Relaxed structures: P63mc GaN(10-10) on C2/m As2Te3(100)

5 cells of GaN(10-10) on 2 of As2Te3(100), with [2-423] along [010]; the film is strained by −0.2% and −2.0% in the plane and +0.8% along its normal. The learned potential PET-MAD placed the film on the substrate, for up to three pairs of terminations. DFT then relaxed up to 6 Å on each side of the interface, with the rest of the substrate held and the rest of the film rigid, and the same atoms of each slab alone.

The strained slab of P63mc GaN(10-10) alone (70 Ga and 70 N atoms), relaxed in r2SCAN+rVV10:
140
Lattice="-8.0433 0 0 -4.0217 -10.0225 0 0 0 30.72" pbc="T T F"
N -6.486 -8.904 6.569
N -4.072 -6.9 6.569
N -9.703 -4.895 6.569
N -7.29 -2.891 6.569
N -4.877 -0.886 6.569
Ga -10.012 -9.513 6.834
Ga -7.599 -7.508 6.834
Ga -5.186 -5.504 6.834
Ga -2.773 -3.499 6.834
Ga -8.403 -1.495 6.834
Ga -4.894 -8.369 7.403
Ga -10.524 -6.364 7.403
Ga -8.111 -4.36 7.403
Ga -5.698 -2.355 7.403
Ga -3.285 -0.351 7.403
N -11.739 -9.886 7.496
N -9.325 -7.881 7.496
N -6.912 -5.877 7.496
N -4.499 -3.872 7.496
N -2.086 -1.867 7.496
N -7.695 -9.904 9.329
N -5.282 -7.899 9.329
N -2.869 -5.895 9.329
N -8.499 -3.89 9.329
N -6.086 -1.886 9.329
Ga -8.896 -8.397 9.383
Ga -6.483 -6.393 9.383
Ga -4.07 -4.388 9.383
Ga -1.657 -2.384 9.383
Ga -7.288 -0.379 9.383
Ga -6.099 -9.375 10.256
N -10.519 -8.893 10.278
Ga -3.687 -7.37 10.256
N -8.106 -6.889 10.278
Ga -9.317 -5.366 10.256
N -5.693 -4.884 10.278
Ga -6.904 -3.361 10.256
N -3.28 -2.88 10.278
Ga -4.491 -1.357 10.256
N -0.867 -0.875 10.278
Ga -10.113 -9.384 12.112
N -6.492 -8.9 12.105
Ga -7.7 -7.38 12.112
N -4.079 -6.896 12.105
Ga -5.287 -5.375 12.112
N -9.709 -4.891 12.105
Ga -2.874 -3.371 12.112
N -7.296 -2.887 12.105
Ga -8.504 -1.366 12.112
N -4.883 -0.882 12.105
Ga -4.886 -8.383 13.048
Ga -10.516 -6.379 13.048
Ga -8.103 -4.374 13.048
Ga -5.69 -2.37 13.048
Ga -3.277 -0.365 13.048
N -11.718 -9.902 13.055
N -9.305 -7.897 13.055
N -6.892 -5.893 13.055
N -4.479 -3.888 13.055
N -2.066 -1.884 13.055
N -7.698 -9.902 14.884
Ga -8.906 -8.382 14.89
N -5.285 -7.898 14.884
Ga -6.493 -6.378 14.89
N -2.872 -5.894 14.884
Ga -4.08 -4.373 14.89
N -8.502 -3.889 14.884
Ga -1.668 -2.369 14.89
N -6.089 -1.885 14.884
Ga -7.298 -0.364 14.89
Ga -6.092 -9.386 15.826
N -10.512 -8.899 15.833
Ga -3.679 -7.381 15.826
N -8.099 -6.895 15.833
Ga -9.309 -5.377 15.826
N -5.686 -4.891 15.833
Ga -6.896 -3.372 15.826
N -3.273 -2.886 15.833
Ga -4.483 -1.368 15.826
N -0.86 -0.882 15.833
Ga -10.113 -9.384 17.669
N -6.492 -8.9 17.663
Ga -7.7 -7.38 17.669
N -4.079 -6.896 17.663
Ga -5.287 -5.375 17.669
N -9.709 -4.891 17.663
Ga -2.874 -3.371 17.669
N -7.296 -2.887 17.663
Ga -8.504 -1.366 17.669
N -4.883 -0.882 17.663
N -11.718 -9.902 18.612
Ga -4.886 -8.383 18.605
N -9.305 -7.897 18.612
Ga -10.516 -6.379 18.605
N -6.892 -5.893 18.612
Ga -8.103 -4.374 18.605
N -4.479 -3.888 18.612
Ga -5.69 -2.37 18.605
N -2.066 -1.884 18.612
Ga -3.277 -0.365 18.605
N -7.702 -9.896 20.44
N -5.289 -7.892 20.44
N -2.876 -5.887 20.44
N -8.507 -3.883 20.44
N -6.094 -1.878 20.44
Ga -8.912 -8.373 20.457
Ga -6.499 -6.368 20.457
Ga -4.086 -4.364 20.457
Ga -1.673 -2.359 20.457
Ga -7.303 -0.355 20.457
Ga -6.078 -9.4 21.329
Ga -3.665 -7.396 21.329
Ga -9.295 -5.391 21.329
Ga -6.882 -3.387 21.329
Ga -4.47 -1.382 21.329
N -10.506 -8.903 21.392
N -8.093 -6.898 21.392
N -5.68 -4.894 21.392
N -3.267 -2.889 21.392
N -0.854 -0.885 21.392
N -6.503 -8.884 23.221
N -4.09 -6.88 23.221
N -9.72 -4.875 23.221
N -7.307 -2.87 23.221
N -4.894 -0.866 23.221
Ga -10.116 -9.375 23.307
Ga -7.702 -7.37 23.307
Ga -5.29 -5.366 23.307
Ga -2.877 -3.361 23.307
Ga -8.507 -1.357 23.307
Ga -4.773 -8.515 23.871
Ga -10.404 -6.511 23.871
Ga -7.991 -4.506 23.871
Ga -5.578 -2.502 23.871
Ga -3.165 -0.497 23.871
N -11.707 -9.911 24.155
N -9.293 -7.907 24.155
N -6.88 -5.902 24.155
N -4.468 -3.898 24.155
N -2.054 -1.893 24.155
